Relaxed surfaces of SSeSc4O4 (P-6m2)

Miller indices refer to the conventional cell with roughly a = 3.5 Å, c = 12.8 Å. A slab's termination, or an adsorbate's site, needn't be the most stable one. Unless it was free, the lattice is the bulk crystal's, which may come from another functional.

A (10-10) slab (16 O, 4 S, 16 Sc and 4 Se atoms), relaxed in r2SCAN+rVV10 with the first 18 atoms held:
40
Lattice="3.5445 0 0 0 12.6814 0 0 0 27.1787" pbc="T T F"
Sc 0 1.788 11.543
O 0 3.929 11.543
O 0 8.752 11.543
Sc 0 10.893 11.543
O 1.772 2.299 12.566
Sc 1.772 4.437 12.566
Sc 1.772 8.244 12.566
O 1.772 10.383 12.566
S 0 0 13.589
Se 0 6.341 13.589
Sc 1.772 1.788 14.613
O 1.772 3.929 14.613
O 1.772 8.752 14.613
Sc 1.772 10.893 14.613
O 0 2.299 15.636
Sc 0 4.437 15.636
Sc 0 8.244 15.636
O 0 10.383 15.636
S 0 0 7.406
O 1.772 3.72 8.493
O 1.772 8.962 8.493
Sc 1.772 1.672 8.56
Sc 1.772 11.009 8.56
Sc 0 4.259 9.424
Sc 0 8.422 9.424
O 0 2.187 9.563
O 0 10.494 9.563
Se 1.772 6.341 10.211
S 1.772 0 10.591
Se 1.772 6.341 16.604
S 1.772 0 16.903
O 0 4.057 17.631
O 0 8.625 17.631
Sc 0 1.971 17.733
Sc 0 10.71 17.733
Sc 1.772 4.561 18.648
Sc 1.772 8.12 18.648
O 1.772 2.501 18.676
O 1.772 10.18 18.676
Se 0 6.341 19.923

A (0001) slab (8 O, 2 S, 8 Sc and 2 Se atoms), relaxed in r2SCAN+rVV10:
20
Lattice="3.5445 0 0 0 6.1393 0 0 0 27.5814" pbc="T T F"
Se 0 5.995 7.548
Sc 1.772 0.877 9.226
Sc 0 4.199 9.474
O 0 2.19 9.658
O 1.772 5.048 9.967
O 1.772 1.058 11.412
O 0 4.103 11.574
Sc 0 2.062 11.907
Sc 1.772 5.141 12.081
S 0 0.025 13.782
S 1.772 3.095 13.799
Sc 0 2.072 15.5
Sc 1.772 5.131 15.674
O 1.772 1.033 16.008
O 0 4.128 16.169
O 0 1.978 17.615
O 1.772 5.26 17.923
Sc 1.772 1.129 18.107
Sc 0 3.946 18.355
Se 1.772 2.925 20.033

A (10-10) slab (24 O, 6 S, 24 Sc and 6 Se atoms), relaxed in r2SCAN+rVV10 with the first 22 atoms held:
60
Lattice="3.5445 0 0 0 12.6814 0 0 0 33.318" pbc="T T F"
S 0 0 13.589
Se 0 6.341 13.589
Sc 1.772 1.788 14.613
O 1.772 3.929 14.613
O 1.772 8.752 14.613
Sc 1.772 10.893 14.613
O 0 2.299 15.636
Sc 0 4.437 15.636
Sc 0 8.244 15.636
O 0 10.383 15.636
S 1.772 0 16.659
Se 1.772 6.341 16.659
Sc 0 1.788 17.682
O 0 3.929 17.682
O 0 8.752 17.682
Sc 0 10.893 17.682
O 1.772 2.299 18.705
Sc 1.772 4.437 18.705
Sc 1.772 8.244 18.705
O 1.772 10.383 18.705
S 0 0 19.729
Se 0 6.341 19.729
S 0 0 7.444
O 1.772 3.699 8.501
O 1.772 8.982 8.501
Sc 1.772 1.656 8.607
Sc 1.772 11.025 8.607
Sc 0 4.24 9.419
Sc 0 8.441 9.419
O 0 2.174 9.61
O 0 10.508 9.61
Se 1.772 6.341 10.195
S 1.772 0 10.646
O 0 3.942 11.524
O 0 8.739 11.524
Sc 0 1.784 11.611
Sc 0 10.898 11.611
Sc 1.772 4.453 12.527
Sc 1.772 8.228 12.527
O 1.772 2.324 12.594
O 1.772 10.358 12.594
O 1.772 3.917 20.73
O 1.772 8.765 20.73
Sc 1.772 1.783 20.784
Sc 1.772 10.898 20.784
Sc 0 4.45 21.725
Sc 0 8.231 21.725
O 0 2.306 21.792
O 0 10.376 21.792
Se 1.772 6.341 22.711
S 1.772 0 23.039
O 0 4.072 23.74
O 0 8.61 23.74
Sc 0 1.99 23.877
Sc 0 10.691 23.877
O 1.772 2.515 24.809
Sc 1.772 4.576 24.757
Sc 1.772 8.106 24.757
O 1.772 10.166 24.809
Se 0 6.341 26.042
